Relaxed structures: MgTa3Fe8

One point defect at a time was put into MgTa3Fe8: Fe vacancy (site 4 of 4); Ta vacancy (next to 12 Fe, 1 Mg and 3 Ta); Mg-on-Ta antisite (next to 12 Fe, 1 Mg and 3 Ta). The perfect cell has 36 atoms. Its lattice was held, and the atoms relaxed.

MgTa3Fe8 (P3m1), spin-polarized, relaxed in PBEsol:
{"group": "P3m1", "cell": {"a": 4.686, "c": 7.765}, "sites": [["Fe", "1c", "2/3", "1/3", 0.059], ["Fe", "1c", "2/3", "1/3", 0.5568], ["Fe", "3d", 0.0068, 0.5034, 0.8101], ["Fe", "3d", 0.3266, 0.1633, 0.3125], ["Mg", "1a", 0, 0, 0.0014], ["Ta", "1a", 0, 0, 0.6347], ["Ta", "1b", "1/3", "2/3", 0.1229], ["Ta", "1b", "1/3", "2/3", 0.4936]]}

A neutral Fe vacancy (site 4 of 4) in MgTa3Fe8 (P3m1), 36-atom cell, spin-polarized, relaxed in PBEsol (doubtful):
35
Lattice="0 0 -7.7646 0 -8.1157 0 -7.0284 4.0579 0" pbc="T T T"
Fe -1.153 -6.082 -6.303
Fe -4.68 -4.076 -6.303
Fe -5.875 -2.019 -6.301
Fe -3.49 -2.01 -6.3
Fe -1.165 -2.033 -6.266
Fe -7.019 -0.03 -6.281
Fe -2.348 -0.03 -6.3
Fe -5.826 2.036 -6.281
Fe -3.532 2.04 -6.301
Ta -2.366 -4.074 -4.913
Ta -7.026 -4.03 -4.913
Ta -4.662 -0.014 -4.913
Fe -4.677 -2.694 -4.309
Fe -6.987 1.329 -4.283
Fe -2.348 1.34 -4.309
Ta -0.009 -5.389 -3.843
Ta -2.309 -1.372 -3.836
Ta -4.708 2.702 -3.843
Fe -2.344 -5.379 -2.428
Fe -5.884 -3.396 -2.428
Fe -1.118 -3.413 -2.406
Fe -3.459 -3.335 -2.434
Fe -4.731 -1.256 -2.443
Fe -1.184 0.605 -2.434
Fe -3.621 0.667 -2.443
Fe -6.974 2.675 -2.406
Ta -4.677 -5.373 -0.944
Ta -0.028 -5.437 -0.944
Ta -2.362 -1.342 -0.926
Fe -4.689 -2.683 -0.488
Fe -0.003 -2.703 -0.49
Fe -2.364 1.344 -0.488
Mg -2.337 -4.049 -0.007
Mg -4.719 0.019 -0.023
Mg -0.005 -0.01 -0.007

A neutral Ta vacancy (next to 12 Fe, 1 Mg and 3 Ta) in MgTa3Fe8 (P3m1), 36-atom cell, spin-polarized, relaxed in PBEsol:
{"group": "P31m", "cell": {"a": 8.116, "c": 7.765}, "sites": [["Fe", "3c", 0, 0.1636, 0.3083], ["Fe", "3c", 0, 0.3316, 0.0612], ["Fe", "3c", 0, 0.3375, 0.559], ["Fe", "3c", 0, 0.5037, 0.8118], ["Fe", "6d", 0.1675, 0.5043, 0.314], ["Fe", "6d", 0.1679, 0.8293, 0.8081], ["Mg", "1a", 0, 0, 0.9729], ["Mg", "2b", "1/3", "2/3", 0.0009], ["Ta", "2b", "1/3", "2/3", 0.6271], ["Ta", "3c", 0, 0.6687, 0.1264], ["Ta", "3c", 0, 0.6917, 0.5038]]}

A neutral Mg-on-Ta antisite (next to 12 Fe, 1 Mg and 3 Ta) in MgTa3Fe8 (P3m1), 36-atom cell, spin-polarized, relaxed in PBEsol:
{"group": "P31m", "cell": {"a": 8.116, "c": 7.765}, "sites": [["Fe", "3c", 0, 0.1638, 0.3109], ["Fe", "3c", 0, 0.3319, 0.0623], ["Fe", "3c", 0, 0.3339, 0.5579], ["Fe", "3c", 0, 0.502, 0.8114], ["Fe", "6d", 0.1663, 0.8296, 0.8093], ["Fe", "6d", 0.1685, 0.5028, 0.3129], ["Mg", "1a", 0, 0, 0.6293], ["Mg", "1a", 0, 0, 0.9929], ["Mg", "2b", "1/3", "2/3", 0.0018], ["Ta", "2b", "1/3", "2/3", 0.6329], ["Ta", "3c", 0, 0.6673, 0.1224], ["Ta", "3c", 0, 0.6707, 0.4961]]}
